Relaxed structures from a DFT study of Ge on Ga's site at the threading mixed (a+c) dislocation in GaN (P63mc)

They can include metastable forms and reference structures, such as a clean host or a free molecule. Learned potentials proposed many of the starting structures, and made any amorphous part.

The defect in the dipole's cell (Ga335GeN336, charge -1), relaxed in r2SCAN:
672
Lattice="19.2073 -19.3712 2.4399 18.9034 19.3712 -3.2153 0 0 10.3674" pbc="T T T"
N 16.96 11.985 -1.869
N 21.715 9.214 -1.777
N 20.172 11.983 -1.759
N 23.339 11.995 -1.795
N 15.492 14.82 -1.816
N 18.731 14.765 -1.659
Ga 13.678 10.162 -1.555
N 21.922 14.762 -1.636
Ga 28.054 7.449 -1.509
Ga 26.456 10.163 -1.375
N 20.629 17.535 -1.43
N 17.457 17.567 -1.44
Ga 16.897 10.114 -1.277
Ga 15.343 12.936 -1.321
Ga 24.925 7.422 -1.205
Ga 20.119 10.132 -1.15
Ga 23.305 10.158 -1.182
Ga 24.939 12.916 -1.187
Ga 26.635 4.712 -1.133
Ga 18.554 7.349 -1.141
Ga 21.767 7.387 -1.087
Ga 18.575 12.897 -1.13
Ga 21.776 12.907 -1.09
Ga 17.154 15.697 -1.001
Ga 20.346 4.613 -0.912
Ga 23.524 4.646 -0.94
Ga 20.357 15.672 -0.939
Ga 28.583 2.062 -0.814
Ga 25.458 1.908 -0.695
Ga 19.078 18.453 -0.713
Ga 35.277 1 -0.626
Ga 19.147 1.825 -0.62
Ga 22.307 1.866 -0.63
Ga 30.356 -0.554 -0.515
Ga 32.016 1.545 -0.519
N 32.58 4.903 -0.365
Ga 21.068 -0.924 -0.292
Ga 24.231 -0.891 -0.321
Ga 27.378 -0.82 -0.342
N 7.074 4.638 -0.279
Ga 12.85 0.539 -0.122
Ga 34.139 3.829 -0.125
N 10.349 4.572 -0.112
N 8.858 7.391 -0.063
Ga 26.219 -3.637 0.023
Ga 9.879 0.841 0.032
Ga 6.725 0.912 0.04
N 31.306 -4.409 0.111
Ga 3.555 0.92 0.051
N 10.522 10.198 0.097
Ga 29.488 -3.557 0.233
N 12.118 7.319 0.219
Ga 16.797 -3.793 0.319
Ga 5.435 3.694 0.264
Ga 8.649 3.663 0.332
N 29.624 4.811 0.262
N 13.713 4.407 0.402
N 28 7.468 0.43
N 13.723 10.173 0.419
Ge 31.181 3.774 0.505
Ga 7.206 6.466 0.455
Ga 11.924 3.574 0.558
Ga 10.426 6.411 0.64
N 15.331 7.279 0.59
N 26.41 10.185 0.57
N 15.378 12.957 0.647
Ga 31.272 -6.295 0.72
N 12.202 -4.763 0.724
N 24.905 7.416 0.742
N 16.92 10.117 0.689
Ga 15.401 -6.579 0.833
N 26.625 4.686 0.808
N 18.572 7.328 0.822
N 20.119 10.133 0.807
N 23.283 10.166 0.769
N 18.574 12.914 0.831
N 24.895 12.947 0.762
N 10.642 -7.427 0.88
N 17.136 4.504 0.93
Ga 29.644 6.595 0.881
N 21.769 7.374 0.868
Ga 12.081 9.202 0.864
N 21.751 12.927 0.863
N 33.505 -1.699 0.998
N 20.374 4.581 1.048
N 23.541 4.621 1.012
Ga 13.673 6.287 1.016
N 17.133 15.722 0.96
N 20.324 15.703 1.018
N 28.663 1.993 1.142
Ga 28.026 9.27 1.055
Ga 13.693 12.053 1.068
N 7.55 -7.384 1.233
Ga 13.846 -4.059 1.183
Ga 33.143 -3.559 1.239
Ga 15.277 9.172 1.187
N 19.04 18.493 1.241
Ga 12.275 -6.578 1.332
N 9.223 -4.66 1.265
N 35.361 1.025 1.33
N 19.175 1.781 1.339
N 22.34 1.834 1.327
N 25.501 1.872 1.262
Ga 26.525 6.529 1.306
Ga 24.887 9.247 1.338
Ga 16.934 11.977 1.348
N 30.302 -0.577 1.419
N 32.282 1.204 1.408
N 16.016 1.635 1.357
Ga 28.246 3.834 1.384
Ga 16.957 6.4 1.404
Ga 18.514 9.198 1.403
Ga 23.341 11.991 1.439
Ga 15.448 14.792 1.398
Ga 10.693 -9.233 1.495
N 6.158 -4.606 1.494
Ga 20.2 6.45 1.548
Ga 23.386 6.478 1.517
Ga 21.723 9.224 1.453
Ga 20.158 11.976 1.467
N 11.203 -1.981 1.565
N 24.25 -0.926 1.634
N 27.378 -0.861 1.607
Ga 15.619 3.507 1.595
Ga 18.7 14.745 1.562
Ga 21.9 14.747 1.592
N 8.056 -1.847 1.683
N 14.77 -1.359 1.708
N 17.911 -1.054 1.726
N 21.09 -0.963 1.665
Ga 35.138 -0.855 1.74
Ga 18.823 3.654 1.747
Ga 25.166 3.733 1.677
Ga 9.163 -6.501 1.777
Ga 10.828 -3.819 1.848
N 4.893 -1.831 1.759
N 12.834 0.569 1.807
Ga 22.015 3.699 1.769
N 34.133 3.857 1.808
Ga 17.424 17.537 1.782
Ga 20.596 17.514 1.796
N 23.039 -3.712 1.947
Ga 32.124 -0.645 1.886
N 19.881 -3.745 2.023
N 26.246 -3.679 1.985
N 3.588 0.943 2.007
N 6.753 0.94 1.994
N 9.895 0.883 1.984
Ga 23.982 0.951 2.045
Ga 27.172 1.031 1.974
Ga 30.389 1.432 2.02
N 23.063 -14.726 2.125
Ga 7.763 -3.707 2.133
Ga 17.677 0.832 2.108
Ga 20.816 0.913 2.081
Ga 33.843 1.999 2.131
N 19.892 -14.718 2.192
N 21.627 -6.485 2.191
N 24.819 -6.462 2.173
N 29.516 -3.584 2.184
N 5.463 3.719 2.222
N 21.628 -11.979 2.271
N 24.824 -11.972 2.253
N 23.269 -9.226 2.262
N 26.486 -9.204 2.321
N 28.057 -6.411 2.323
N 16.776 -3.874 2.256
Ga 4.627 -3.691 2.253
Ga 29.053 -1.682 2.342
Ga 14.655 0.579 2.254
N 8.681 3.698 2.295
N 16.78 -14.636 2.38
N 18.476 -11.957 2.431
N 20.096 -9.24 2.36
N 18.481 -6.526 2.374
Ga 19.565 -1.879 2.442
Ga 22.727 -1.838 2.386
Ga 25.891 -1.792 2.378
Ga 12.884 -1.406 2.41
Ga 9.704 -1.003 2.386
N 31.056 3.796 2.416
N 7.229 6.485 2.415
Ga 19.583 -18.445 2.524
Ga 16.399 -2.028 2.535
Ga 3.341 -0.923 2.488
Ga 6.516 -0.93 2.451
N 11.957 3.595 2.516
N 16.947 -9.232 2.618
N 10.462 6.428 2.607
Ga 21.463 -15.684 2.724
N 15.346 -11.891 2.747
N 31.34 -6.306 2.697
Ga 21.498 -4.62 2.692
Ga 24.676 -4.585 2.668
Ga 11.562 1.699 2.716
Ga 2.034 1.847 2.733
Ga 5.205 1.85 2.711
Ga 8.38 1.817 2.726
Ga 18.318 -15.671 2.836
Ga 23.24 -7.371 2.845
N 15.343 -6.543 2.772
Ga 27.932 -4.504 2.795
Ga 32.638 4.696 2.805
N 29.55 6.548 2.819
N 12.117 9.194 2.837
Ga 20.055 -12.917 2.941
Ga 23.217 -12.909 2.853
Ga 21.695 -10.153 2.939
Ga 24.872 -10.128 2.912
Ga 26.443 -7.332 2.901
Ga 18.395 -4.674 2.86
Ga 7.093 4.612 2.942
Ga 28.083 -10.117 3.036
N 13.789 -9.215 3.009
Ga 20.091 -7.405 2.952
N 13.726 -3.767 3.001
N 13.736 6.297 2.995
N 27.971 9.248 2.997
N 13.717 12.063 3.042
Ga 18.552 -10.155 3.118
Ga 29.679 -7.278 3.136
Ga 10.356 4.53 3.101
Ga 16.928 -12.869 3.172
N 12.198 -11.851 3.19
Ga 16.973 -7.423 3.236
N 33.117 -3.555 3.195
Ga 8.847 7.377 3.154
N 15.309 9.169 3.159
N 12.212 -6.514 3.271
Ga 15.319 -4.707 3.329
Ga 31.352 -4.429 3.343
N 28.117 3.741 3.327
N 26.455 6.486 3.251
N 24.855 9.232 3.285
Ga 10.488 10.191 3.309
N 16.957 11.991 3.315
Ga 15.419 -10.117 3.446
N 10.63 -9.187 3.435
N 16.982 6.379 3.37
Ga 12.079 7.297 3.429
N 18.528 9.193 3.364
N 21.714 9.215 3.407
N 20.171 11.984 3.425
N 23.338 11.996 3.389
N 15.485 14.838 3.37
N 15.545 3.522 3.53
Ga 29.734 4.74 3.483
N 20.186 6.427 3.505
N 23.345 6.447 3.468
N 18.728 14.769 3.525
N 21.921 14.763 3.547
Ga 13.825 -12.753 3.601
N 25.085 3.68 3.624
Ga 13.76 4.419 3.642
Ga 13.678 10.165 3.629
Ga 13.841 -7.428 3.669
N 9.1 -6.454 3.72
N 35.105 -0.816 3.695
N 18.775 3.623 3.705
N 21.957 3.656 3.723
Ga 28.052 7.448 3.669
N 17.452 17.576 3.743
N 10.733 -3.732 3.784
N 32.072 -0.613 3.829
Ga 15.298 7.29 3.801
Ga 26.455 10.163 3.808
N 20.626 17.538 3.753
Ga 12.263 -10.082 3.866
N 27.087 0.968 3.935
Ga 16.896 10.117 3.906
Ga 15.339 12.946 3.864
Ga 12.349 -4.718 3.97
N 20.758 0.863 4.034
N 23.91 0.895 4.001
N 30.285 1.329 3.956
Ga 26.645 4.712 4.048
Ga 18.554 7.35 4.042
Ga 24.925 7.421 3.978
Ga 20.119 10.133 4.034
Ga 23.305 10.158 4.002
Ga 24.939 12.916 3.997
Ga 10.705 -7.405 4.126
N 7.697 -3.656 4.079
N 17.626 0.792 4.058
N 33.836 2.09 4.08
Ga 17.091 4.557 4.143
Ga 21.767 7.387 4.097
Ga 18.573 12.9 4.054
Ga 21.775 12.907 4.093
N 4.578 -3.652 4.205
Ga 33.47 -1.739 4.231
N 14.618 0.553 4.187
Ga 23.528 4.646 4.243
Ga 17.154 15.704 4.184
Ga 20.357 15.674 4.246
N 22.67 -1.891 4.34
N 25.834 -1.852 4.333
N 28.96 -1.781 4.296
N 12.827 -1.324 4.346
N 9.645 -0.95 4.346
Ga 20.347 4.613 4.271
N 19.51 -1.934 4.397
N 3.294 -0.883 4.443
N 6.46 -0.883 4.407
Ga 28.598 2.084 4.367
N 19.626 -18.42 4.481
Ga 7.577 -7.387 4.473
Ga 9.252 -4.686 4.509
N 16.394 -2.107 4.486
Ga 32.198 1.239 4.549
Ga 25.47 1.91 4.484
Ga 19.076 18.456 4.472
N 21.446 -4.661 4.644
N 24.643 -4.622 4.628
Ga 35.322 0.979 4.565
Ga 15.992 1.713 4.579
Ga 19.149 1.825 4.564
Ga 22.311 1.866 4.553
N 21.487 -15.66 4.678
Ga 6.15 -4.622 4.729
Ga 30.32 -0.552 4.677
N 11.499 1.782 4.674
N 1.99 1.888 4.687
N 5.163 1.89 4.667
N 8.341 1.865 4.683
N 18.335 -15.64 4.787
N 23.228 -12.892 4.808
N 23.219 -7.388 4.8
N 18.317 -4.733 4.806
N 27.914 -4.559 4.764
Ga 11.149 -2.068 4.798
Ga 27.368 -0.813 4.843
N 32.549 4.785 4.771
N 20.052 -12.9 4.891
N 21.681 -10.15 4.89
N 24.878 -10.126 4.87
N 20.046 -7.425 4.9
N 26.445 -7.35 4.864
Ga 8.023 -1.881 4.91
Ga 14.739 -1.279 4.946
Ga 17.891 -0.993 4.948
Ga 21.067 -0.924 4.892
Ga 24.228 -0.889 4.863
N 7.074 4.638 4.905
N 28.107 -10.118 5.002
Ga 4.862 -1.853 4.987
N 16.905 -12.857 5.116
N 18.517 -10.156 5.063
N 29.712 -7.298 5.109
Ga 12.85 0.54 5.061
Ga 34.146 3.789 5.052
N 10.349 4.572 5.072
N 8.858 7.391 5.121
Ga 18.082 -17.506 5.241
N 16.904 -7.458 5.179
Ga 23.016 -3.677 5.174
Ga 26.217 -3.635 5.206
Ga 9.879 0.842 5.216
Ga 3.559 0.92 5.235
Ga 6.726 0.912 5.223
N 15.203 -4.801 5.266
N 31.297 -4.403 5.288
Ga 19.868 -3.707 5.256
N 10.522 10.199 5.281
Ga 19.94 -14.756 5.425
Ga 23.096 -14.753 5.353
N 15.361 -10.142 5.388
Ga 21.626 -6.46 5.423
Ga 24.802 -6.433 5.399
Ga 29.486 -3.561 5.42
Ga 5.436 3.694 5.448
N 29.568 4.787 5.437
N 12.118 7.319 5.403
N 13.765 -12.811 5.536
Ga 21.654 -11.992 5.503
Ga 24.833 -11.98 5.479
Ga 23.274 -9.216 5.492
Ga 26.472 -9.196 5.542
Ga 28.022 -6.384 5.541
Ga 16.797 -3.793 5.504
Ga 8.649 3.663 5.516
Ga 16.839 -14.708 5.619
Ga 20.119 -9.237 5.597
N 13.766 -7.465 5.609
Ga 18.5 -6.503 5.616
N 13.713 4.407 5.586
Ga 7.206 6.466 5.638
N 27.986 7.47 5.609
N 13.723 10.174 5.602
Ga 18.519 -11.986 5.669
Ga 11.924 3.575 5.741
N 12.202 -10.117 5.805
Ga 10.426 6.411 5.823
N 15.331 7.28 5.774
N 26.409 10.185 5.753
N 15.377 12.962 5.831
Ga 16.986 -9.257 5.861
Ga 31.271 -6.289 5.902
N 12.202 -4.763 5.908
Ga 31.206 4.065 5.907
N 24.9 7.417 5.925
N 16.919 10.118 5.872
N 24.895 12.947 5.946
Ga 15.401 -11.96 5.992
Ga 15.4 -6.579 6.017
N 26.609 4.685 5.993
N 18.57 7.329 6.006
Ga 12.081 9.202 6.048
N 20.118 10.134 5.991
N 23.282 10.167 5.952
N 18.574 12.916 6.014
N 21.751 12.928 6.047
N 10.641 -7.426 6.065
N 17.135 4.504 6.113
Ga 29.614 6.594 6.054
N 21.767 7.374 6.051
N 17.132 15.729 6.144
N 33.495 -1.655 6.19
N 20.371 4.581 6.232
N 23.534 4.621 6.195
Ga 13.673 6.287 6.2
Ga 28.023 9.271 6.24
N 20.323 15.705 6.202
Ga 13.845 -9.26 6.252
N 28.632 1.994 6.317
Ga 13.694 12.054 6.251
Ga 12.273 -11.92 6.438
N 7.55 -7.384 6.417
N 9.223 -4.66 6.449
Ga 13.845 -4.058 6.369
Ga 33.145 -3.528 6.442
N 25.495 1.87 6.443
Ga 15.277 9.173 6.37
N 19.041 18.496 6.426
Ga 12.275 -6.578 6.516
N 35.328 1.042 6.526
N 32.201 1.343 6.486
N 16.016 1.635 6.541
N 19.174 1.78 6.523
N 22.337 1.833 6.51
Ga 26.515 6.528 6.492
Ga 24.885 9.248 6.521
Ga 16.934 11.979 6.531
N 30.307 -0.595 6.589
Ga 28.217 3.828 6.582
Ga 16.956 6.4 6.588
Ga 18.514 9.198 6.586
Ga 21.722 9.225 6.636
Ga 23.341 11.992 6.622
Ga 15.447 14.799 6.582
Ga 10.692 -9.233 6.679
N 6.157 -4.605 6.678
N 11.202 -1.981 6.749
Ga 20.198 6.451 6.731
Ga 23.382 6.478 6.7
Ga 20.157 11.978 6.651
Ga 18.699 14.748 6.746
N 21.089 -0.965 6.849
N 24.251 -0.927 6.819
N 27.384 -0.864 6.796
Ga 15.618 3.507 6.778
Ga 21.9 14.748 6.776
N 4.892 -1.83 6.943
N 8.055 -1.847 6.867
N 14.768 -1.361 6.892
N 17.91 -1.056 6.91
Ga 35.138 -0.844 6.936
Ga 18.821 3.653 6.93
Ga 25.153 3.731 6.861
Ga 9.162 -6.5 6.961
Ga 10.828 -3.819 7.032
N 12.834 0.569 6.991
Ga 22.01 3.698 6.953
N 34.126 3.88 6.991
Ga 17.422 17.545 6.97
Ga 20.596 17.516 6.981
N 23.038 -3.713 7.131
Ga 32.119 -0.583 7.089
N 18.037 -17.457 7.198
N 19.879 -3.747 7.207
N 26.245 -3.681 7.168
N 3.584 0.944 7.191
N 6.751 0.941 7.178
N 9.894 0.883 7.168
Ga 23.977 0.949 7.23
Ga 27.153 1.025 7.167
Ga 30.311 1.373 7.158
N 23.063 -14.726 7.308
Ga 7.763 -3.706 7.316
Ga 17.677 0.831 7.292
Ga 20.814 0.911 7.265
Ga 33.791 2.03 7.334
N 19.892 -14.72 7.375
N 24.824 -11.972 7.437
N 23.268 -9.226 7.446
N 21.626 -6.486 7.375
N 24.818 -6.463 7.356
N 16.775 -3.877 7.441
Ga 4.627 -3.691 7.437
N 29.513 -3.586 7.368
Ga 14.655 0.579 7.437
N 5.463 3.719 7.406
N 21.627 -11.98 7.454
N 20.093 -9.243 7.544
N 26.485 -9.204 7.504
N 28.056 -6.412 7.506
Ga 29.059 -1.689 7.544
N 8.68 3.698 7.478
N 16.774 -14.652 7.563
N 18.472 -11.963 7.614
N 18.477 -6.531 7.558
Ga 19.564 -1.881 7.626
Ga 22.727 -1.84 7.57
Ga 25.893 -1.795 7.563
Ga 12.883 -1.403 7.593
Ga 9.704 -1.002 7.57
Ga 6.516 -0.93 7.635
N 7.229 6.485 7.598
Ga 19.595 -18.449 7.71
Ga 16.398 -2.031 7.719
Ga 3.34 -0.922 7.673
N 11.957 3.595 7.699
N 31.089 3.795 7.726
N 16.939 -9.246 7.803
N 10.462 6.427 7.79
Ga 21.464 -15.684 7.908
N 15.336 -11.924 7.933
N 31.34 -6.304 7.881
Ga 21.498 -4.621 7.876
Ga 24.675 -4.586 7.852
Ga 11.562 1.699 7.899
Ga 2.029 1.848 7.918
Ga 5.203 1.85 7.896
Ga 8.38 1.817 7.909
Ga 18.321 -15.674 8.021
Ga 23.216 -12.909 8.037
Ga 23.239 -7.372 8.029
N 15.341 -6.55 7.956
Ga 18.393 -4.678 8.044
Ga 27.931 -4.507 7.981
N 29.548 6.551 7.993
N 12.117 9.192 8.021
Ga 20.055 -12.919 8.125
Ga 21.694 -10.154 8.123
Ga 24.872 -10.129 8.096
Ga 20.09 -7.408 8.136
Ga 26.443 -7.332 8.084
Ga 7.092 4.612 8.126
Ga 32.679 4.736 8.075
Ga 28.083 -10.117 8.219
N 13.786 -9.229 8.192
N 13.726 -3.772 8.186
N 13.736 6.296 8.178
N 27.972 9.248 8.181
N 13.719 12.058 8.225
Ga 18.55 -10.16 8.302
Ga 29.679 -7.278 8.319
Ga 10.356 4.53 8.285
Ga 8.847 7.376 8.338
N 15.309 9.167 8.343
Ga 16.931 -12.884 8.359
N 12.2 -11.883 8.376
Ga 16.97 -7.432 8.419
N 33.115 -3.543 8.384
N 26.455 6.488 8.437
N 12.213 -6.519 8.455
Ga 15.319 -4.713 8.513
Ga 31.361 -4.431 8.532
N 28.108 3.74 8.523
N 18.529 9.191 8.547
N 24.855 9.233 8.468
Ga 10.488 10.19 8.492
Ga 15.412 -10.136 8.629
N 10.635 -9.199 8.62
N 16.982 6.379 8.554
Ga 12.079 7.296 8.612
N 15.544 3.522 8.713
Ga 29.708 4.756 8.689
N 20.186 6.426 8.689
N 23.345 6.448 8.651
Ga 13.826 -12.806 8.759
N 25.078 3.679 8.808
Ga 13.759 4.419 8.825
Ga 13.839 -7.438 8.853
N 9.103 -6.458 8.904
N 35.111 -0.802 8.884
N 18.774 3.623 8.889
N 21.955 3.656 8.907
Ga 12.266 -10.103 9.05
N 10.734 -3.735 8.967
N 32.097 -0.53 9.002
Ga 15.298 7.289 8.984
N 27.06 0.961 9.124
N 30.183 1.229 9.055
Ga 12.349 -4.723 9.153
N 17.625 0.792 9.241
N 20.755 0.862 9.218
N 23.902 0.893 9.185
Ga 10.707 -7.413 9.308
N 7.698 -3.657 9.262
N 33.788 2.125 9.28
Ga 17.091 4.556 9.327
N 4.578 -3.652 9.388
Ga 33.455 -1.684 9.417
N 14.618 0.553 9.371
N 22.672 -1.892 9.524
N 25.838 -1.856 9.517
N 28.979 -1.796 9.497
N 12.827 -1.325 9.529
N 9.646 -0.951 9.53
N 19.511 -1.934 9.581
N 3.294 -0.882 9.627
N 6.461 -0.884 9.591
N 19.615 -18.416 9.667
Ga 7.577 -7.386 9.657
Ga 9.253 -4.688 9.692
N 16.394 -2.107 9.67
N 21.447 -4.661 9.828
N 24.643 -4.623 9.812
Ga 15.991 1.714 9.763
N 21.485 -15.66 9.862
Ga 6.151 -4.622 9.913
N 27.915 -4.563 9.95
N 11.499 1.781 9.858
N 1.985 1.888 9.871
N 5.161 1.889 9.851
N 8.341 1.864 9.866
N 18.333 -15.638 9.97
N 23.228 -12.893 9.992
N 23.219 -7.388 9.984
N 26.445 -7.351 10.048
N 18.318 -4.732 9.989
Ga 11.15 -2.07 9.982
N 20.052 -12.899 10.074
N 21.682 -10.15 10.073
N 24.878 -10.126 10.054
N 20.047 -7.425 10.083
Ga 8.024 -1.882 10.093
Ga 14.739 -1.279 10.129
Ga 17.891 -0.993 10.132
N 18.519 -10.154 10.246
N 28.107 -10.119 10.185
Ga 4.862 -1.853 10.171
N 16.908 -12.851 10.299
N 29.713 -7.3 10.293
Ga 18.066 -17.5 10.432
N 16.905 -7.456 10.361
Ga 19.868 -3.706 10.44
Ga 23.017 -3.678 10.358
Ga 23.095 -14.753 10.537
N 15.205 -4.801 10.45
Ga 19.939 -14.755 10.61
N 15.363 -10.136 10.568
Ga 21.627 -6.46 10.607
Ga 24.803 -6.434 10.582
N 13.768 -12.805 10.696
Ga 21.655 -11.991 10.687
Ga 24.833 -11.981 10.663
Ga 23.274 -9.217 10.676
Ga 26.472 -9.197 10.726
Ga 28.022 -6.386 10.725
Ga 16.84 -14.702 10.804
Ga 20.12 -9.235 10.781
N 13.767 -7.464 10.793
Ga 18.501 -6.502 10.798
Ga 18.521 -11.983 10.854
N 12.204 -10.118 10.988
Ga 16.988 -9.254 11.044
Ga 15.401 -11.951 11.175
Ga 13.845 -9.258 11.436
Ga 12.276 -11.921 11.621
N 18.021 -17.451 12.384
